Relaxed structures: Ti3PN

Films of Ti3PN with (110) faces were cut to different thicknesses. Each has the bulk's composition, and bare surfaces. Indices refer to the conventional cell of the ordered crystal (Cmcm). The in-plane lattice was held at the bulk's, and all atoms relaxed.

Ti3PN (Cmcm), relaxed in PBEsol:
{"group": "Cmcm", "cell": {"a": 3.171, "b": 9.996, "c": 7.756}, "sites": [["N", "4a", 0, 0, 0], ["P", "4c", 0, 0.2544, 0.25], ["Ti", "4c", 0, 0.0595, 0.75], ["Ti", "8f", 0, 0.3667, 0.5539]]}

The (110) surface of Ti3PN (Cmcm), 6.0 Å film, relaxed in r2SCAN:
20
Lattice="7.7873 0 0 0 5.3015 0 0 0 18.24" pbc="T T F"
Ti 0.345 0.63 6.631
Ti 3.549 0.63 6.631
P 5.84 1.648 6.586
Ti 1.947 3.86 7.552
N 3.918 4.325 7.666
N 7.763 4.325 7.666
Ti 5.84 4.909 7.96
P 1.947 1.485 8.233
Ti 4.343 2.537 8.566
Ti 7.338 2.537 8.566
Ti 0.449 5.158 9.674
Ti 3.444 5.158 9.674
P 5.84 0.909 10.007
Ti 1.947 2.786 10.28
N 0.024 3.37 10.574
N 3.869 3.37 10.574
Ti 5.84 3.835 10.688
Ti 4.238 1.764 11.609
Ti 7.443 1.764 11.609
P 1.947 0.746 11.654

The (110) surface of Ti3PN (Cmcm), 6.0 Å film, relaxed in PBEsol:
20
Lattice="7.7557 0 0 0 5.2431 0 0 0 18.24" pbc="T T F"
P 5.817 1.671 6.629
Ti 0.341 0.654 6.654
Ti 3.537 0.654 6.654
Ti 1.939 3.803 7.558
N 3.899 4.278 7.663
N 7.735 4.278 7.663
Ti 5.817 4.852 7.95
P 1.939 1.449 8.259
Ti 4.322 2.51 8.583
Ti 7.312 2.51 8.583
Ti 0.444 5.1 9.657
Ti 3.434 5.1 9.657
P 5.817 0.918 9.981
Ti 1.939 2.758 10.29
N 0.021 3.332 10.577
N 3.857 3.332 10.577
Ti 5.817 3.807 10.682
P 1.939 0.696 11.611
Ti 4.218 1.714 11.586
Ti 7.415 1.714 11.586

The (110) surface of Ti3PN (Cmcm), 9.1 Å film, relaxed in r2SCAN:
30
Lattice="7.7873 0 0 0 5.3015 0 0 0 21.2628" pbc="T T F"
Ti 0.394 0.672 6.644
Ti 3.5 0.672 6.644
P 5.84 1.659 6.59
Ti 1.947 3.789 7.472
N 0 4.316 7.634
N 3.894 4.316 7.634
Ti 5.84 4.867 7.859
P 1.947 1.525 8.3
Ti 4.341 2.541 8.623
Ti 7.34 2.541 8.623
Ti 0.431 5.125 9.567
Ti 3.462 5.125 9.567
P 5.84 0.902 9.85
Ti 1.947 2.788 10.452
N 0 3.363 10.631
N 3.894 3.363 10.631
Ti 5.84 3.937 10.811
P 1.947 0.522 11.413
Ti 4.325 1.6 11.696
Ti 7.356 1.6 11.696
Ti 0.447 4.185 12.64
Ti 3.446 4.185 12.64
P 5.84 5.201 12.963
Ti 1.947 1.859 13.403
N 0 2.41 13.629
N 3.893 2.41 13.629
Ti 5.84 2.937 13.791
Ti 4.287 0.752 14.619
Ti 7.394 0.752 14.619
P 1.947 5.066 14.673

The (110) surface of Ti3PN (Cmcm), 9.1 Å film, relaxed in PBEsol:
30
Lattice="7.7557 0 0 0 5.2431 0 0 0 21.2628" pbc="T T F"
Ti 0.382 0.691 6.679
Ti 3.496 0.691 6.679
P 5.817 1.691 6.655
Ti 1.939 3.747 7.499
N -0.001 4.274 7.641
N 3.878 4.274 7.641
Ti 5.817 4.817 7.876
P 1.939 1.487 8.328
Ti 4.314 2.52 8.651
Ti 7.319 2.52 8.651
Ti 0.421 5.069 9.575
Ti 3.457 5.069 9.575
P 5.817 0.907 9.861
Ti 1.939 2.761 10.453
N 0 3.326 10.631
N 3.878 3.326 10.631
Ti 5.817 3.891 10.81
P 1.939 0.501 11.401
Ti 4.299 1.582 11.688
Ti 7.335 1.582 11.688
Ti 0.436 4.131 12.612
Ti 3.442 4.131 12.612
P 5.817 5.164 12.935
Ti 1.939 1.834 13.387
N 0.001 2.378 13.621
N 3.877 2.378 13.621
Ti 5.817 2.904 13.763
Ti 4.259 0.718 14.584
Ti 7.374 0.718 14.584
P 1.939 4.961 14.608

The (110) surface of Ti3PN (Cmcm), 12.1 Å film, relaxed in r2SCAN:
40
Lattice="7.7873 0 0 0 5.3015 0 0 0 24.2856" pbc="T T F"
Ti 0.399 0.683 6.634
Ti 3.495 0.683 6.634
P 5.84 1.662 6.578
Ti 1.947 3.779 7.438
N 0.002 4.32 7.625
N 3.892 4.32 7.625
Ti 5.84 4.872 7.843
P 1.947 1.532 8.293
Ti 4.33 2.546 8.615
Ti 7.351 2.546 8.615
Ti 0.443 5.132 9.548
Ti 3.45 5.132 9.548
P 5.84 0.913 9.844
Ti 1.947 2.762 10.425
N 0.002 3.349 10.613
N 3.891 3.349 10.613
Ti 5.84 3.915 10.782
P 1.947 0.545 11.421
Ti 4.321 1.59 11.739
Ti 7.36 1.59 11.739
Ti 0.427 4.166 12.547
Ti 3.466 4.166 12.547
P 5.84 5.211 12.865
Ti 1.947 1.841 13.504
N 3.896 2.407 13.673
N 7.785 2.407 13.673
Ti 5.84 2.995 13.861
P 1.947 4.844 14.441
Ti 4.337 0.625 14.738
Ti 7.344 0.625 14.738
Ti 0.436 3.211 15.671
Ti 3.457 3.211 15.671
P 5.84 4.224 15.993
Ti 1.947 0.884 16.443
N 3.895 1.436 16.66
N 7.785 1.436 16.66
Ti 5.84 1.977 16.847
P 1.947 4.094 17.707
Ti 4.293 5.073 17.652
Ti 7.388 5.073 17.652

The (110) surface of Ti3PN (Cmcm), 12.1 Å film, relaxed in PBEsol:
40
Lattice="7.7557 0 0 0 5.2431 0 0 0 24.2856" pbc="T T F"
Ti 0.384 0.699 6.678
Ti 3.494 0.699 6.678
P 5.817 1.693 6.652
Ti 1.939 3.746 7.484
N 0 4.28 7.645
N 3.878 4.28 7.645
Ti 5.817 4.827 7.874
P 1.939 1.495 8.328
Ti 4.305 2.527 8.653
Ti 7.328 2.527 8.653
Ti 0.431 5.075 9.57
Ti 3.447 5.075 9.57
P 5.817 0.923 9.87
Ti 1.939 2.742 10.44
N 0 3.315 10.625
N 3.877 3.315 10.625
Ti 5.817 3.879 10.795
P 1.939 0.523 11.42
Ti 4.294 1.578 11.741
Ti 7.339 1.578 11.741
Ti 0.416 4.115 12.545
Ti 3.461 4.115 12.545
P 5.817 5.17 12.865
Ti 1.939 1.814 13.49
N 0 2.378 13.661
N 3.878 2.378 13.661
Ti 5.817 2.951 13.846
P 1.939 4.77 14.416
Ti 4.309 0.618 14.716
Ti 7.324 0.618 14.716
Ti 0.427 3.166 15.633
Ti 3.451 3.166 15.633
P 5.817 4.198 15.958
Ti 1.939 0.866 16.412
N 0 1.413 16.641
N 3.878 1.413 16.641
Ti 5.817 1.947 16.802
P 1.939 4 17.634
Ti 4.262 4.994 17.608
Ti 7.372 4.994 17.608
